Relaxed point defects in Mg2ZnS3 (Cc)

Each is one defect in a periodic cell, named by the atoms that it adds and removes. Nearby atoms may have rearranged, and its site needn't be the most stable one. Unless it was free, the lattice is the bulk crystal's, which may come from another functional.

One interstitial Zn atom (Mg32S48Zn17, charge +2), relaxed in r2SCAN:
97
Lattice="4.5126 0 -12.8544 -13.6413 0 -0.0059 -6.8207 11.8346 -0.003" pbc="T T T"
S -3.42 3.023 -12.07
S -10.273 3.094 -12.065
S -6.949 4.923 -12.074
S -0.122 4.945 -12.059
S -6.804 8.945 -12.064
S -10.287 10.851 -12.078
S -6.863 0.918 -12.002
S -0.003 0.948 -11.979
S -3.463 6.809 -11.971
S -10.262 6.887 -11.98
S -13.678 9.003 -12.041
S -3.379 10.855 -12.035
Zn -14.829 10.876 -11.219
Zn -0.046 0.965 -9.611
Mg -10.282 3.024 -9.633
Mg -3.433 3.015 -9.635
Mg -6.853 4.947 -9.635
Mg -0.041 4.905 -9.62
Zn -10.246 6.878 -9.621
Zn -3.463 6.865 -9.616
Mg -6.88 8.906 -9.62
Mg -10.249 10.846 -9.632
Zn -6.778 1.082 -9.499
Mg -13.604 8.771 -9.518
Mg -3.602 10.844 -9.528
S -4.593 1.003 -8.853
S -1.143 2.88 -8.855
S -8.042 6.913 -8.863
S -14.796 10.893 -8.88
S 2.17 1.043 -8.845
S -7.975 2.918 -8.85
S -11.389 5.018 -8.779
S -4.568 4.991 -8.769
S -1.249 6.871 -8.84
S -11.321 8.814 -8.837
S -4.58 8.774 -8.836
S -7.966 10.918 -8.771
Mg -11.427 1.016 -6.411
Mg -4.571 1.017 -6.406
Mg -1.171 2.933 -6.417
Mg -7.979 2.958 -6.406
Zn -11.393 4.966 -6.422
Zn -4.565 4.956 -6.411
Mg -14.807 6.878 -6.405
Mg -7.993 6.908 -6.422
Mg -11.373 8.826 -6.401
Mg -4.599 8.829 -6.4
Zn -7.976 10.876 -6.41
Zn -14.802 10.868 -6.194
S -12.505 3.055 -5.657
S -9.181 4.929 -5.651
S -15.916 8.93 -5.661
S -12.564 10.841 -5.671
S -5.754 10.843 -5.663
S -9.111 0.943 -5.575
S -2.282 0.924 -5.568
S -5.678 3.039 -5.646
S -2.361 4.916 -5.632
S -12.514 6.843 -5.563
S -5.698 6.825 -5.558
S -9.075 8.953 -5.649
Zn -9.095 0.998 -3.208
Zn -2.297 1.005 -3.227
Mg -12.528 3.036 -3.235
Mg -5.706 3.003 -3.216
Mg -9.121 4.937 -3.22
Mg -2.307 4.94 -3.2
Zn -12.516 6.889 -3.212
Zn -5.712 6.87 -3.214
Mg -15.917 8.889 -3.22
Mg -9.119 8.894 -3.228
Mg -12.517 10.854 -3.22
Mg -5.718 10.855 -3.236
S -0.068 1.022 -2.491
S -6.807 8.815 -2.467
S -6.884 1 -2.446
S -10.226 2.896 -2.44
S -3.405 2.903 -2.428
S -10.305 6.916 -2.436
S -3.498 6.933 -2.421
S -13.614 8.822 -2.442
S -17.042 10.918 -2.41
S -10.2 10.925 -2.362
S -13.648 5.022 -2.35
S -6.826 5 -2.347
Mg -13.733 1.142 -0.113
Mg -6.895 8.725 -0.084
Zn -16.902 10.9 -0.123
Zn -10.42 10.886 -0.068
Mg -6.815 1.016 -0.013
Mg -10.21 3.013 -0.031
Mg -3.442 2.971 -0.005
Zn -13.673 5.008 -0.005
Zn -6.838 4.952 -0.002
Mg -17.043 6.863 -0.013
Mg -10.262 6.889 -0.01
Mg -13.627 8.849 -0.016

One interstitial Mg atom (Mg33S48Zn16, charge +2), loosely relaxed in r2SCAN:
97
Lattice="4.5126 0 -12.8544 -13.6413 0 -0.0059 -6.8207 11.8346 -0.003" pbc="T T T"
S -10.236 3.049 -12.081
S -3.432 3.001 -12.07
S -0.113 4.833 -12.073
S -6.907 4.936 -12.084
S -6.731 8.924 -12.073
S -10.289 10.788 -12.056
S -3.459 10.847 -12.08
S -6.842 0.942 -11.977
S 0 0.876 -11.983
S -3.393 6.804 -11.989
S -10.268 6.874 -12.024
S -13.617 8.901 -12.049
Mg -11.38 8.836 -11.26
Zn -6.846 0.985 -9.612
Zn -0.001 0.959 -9.625
Mg -10.242 2.977 -9.643
Mg -3.428 3.026 -9.635
Mg -6.844 4.915 -9.642
Mg -0.048 4.89 -9.638
Zn -3.46 6.867 -9.63
Mg -6.808 8.906 -9.642
Mg -3.47 10.861 -9.64
Zn -10.18 6.747 -9.522
Mg -13.861 8.908 -9.5
Mg -10.155 11.004 -9.506
S 2.2 1.011 -8.862
S -7.948 2.897 -8.862
S -1.13 2.861 -8.864
S -8.006 6.92 -8.864
S -11.381 8.846 -8.89
S -4.516 8.805 -8.861
S -4.636 1.054 -8.848
S -11.392 4.966 -8.78
S -4.566 5 -8.777
S -1.243 6.854 -8.842
S -14.825 10.966 -8.761
S -7.893 10.899 -8.741
Mg -11.389 0.992 -6.425
Mg -4.567 1.023 -6.403
Mg -7.972 2.921 -6.423
Mg -1.148 2.905 -6.429
Zn -11.375 4.932 -6.404
Zn -4.563 4.951 -6.416
Mg -14.818 6.878 -6.406
Mg -7.976 6.896 -6.411
Mg -4.557 8.839 -6.425
Zn -14.806 10.887 -6.393
Zn -7.944 10.878 -6.373
Mg -11.382 8.848 -6.346
S -12.488 3.027 -5.656
S -9.161 4.912 -5.666
S -2.346 4.888 -5.667
S -15.887 8.943 -5.671
S -9.069 8.942 -5.661
S -12.567 10.851 -5.685
S -9.096 0.927 -5.556
S -2.27 0.913 -5.564
S -5.675 3.04 -5.639
S -12.5 6.827 -5.598
S -5.682 6.837 -5.581
S -5.73 10.832 -5.646
Mg -12.484 10.867 -3.251
Zn -9.096 0.98 -3.212
Zn -2.269 0.96 -3.211
Mg -12.511 2.986 -3.228
Mg -5.698 2.983 -3.212
Mg -9.105 4.913 -3.232
Mg -2.291 4.881 -3.245
Zn -12.473 6.865 -3.246
Zn -5.715 6.864 -3.24
Mg -15.915 8.895 -3.248
Mg -9.089 8.899 -3.221
Mg -5.713 10.847 -3.221
S -10.275 6.904 -2.454
S -3.472 6.892 -2.521
S -13.591 8.811 -2.527
S -6.881 0.978 -2.433
S -0.055 1 -2.439
S -10.21 2.887 -2.44
S -3.391 2.868 -2.437
S -13.631 5.009 -2.384
S -6.812 4.988 -2.358
S -6.78 8.797 -2.43
S -17.034 10.901 -2.386
S -10.198 10.905 -2.362
Mg -17.159 6.723 -0.156
Mg -13.429 8.822 -0.155
Zn -13.578 4.87 -0.069
Zn -17.122 10.995 -0.101
Mg -13.651 1.011 -0.019
Mg -6.775 1.037 -0.02
Mg -10.238 2.943 -0.017
Mg -3.408 2.87 -0.014
Zn -6.837 4.906 -0.016
Mg -10.185 6.878 -0.024
Mg -6.891 8.825 -0.02
Zn -10.18 10.867 -0.016
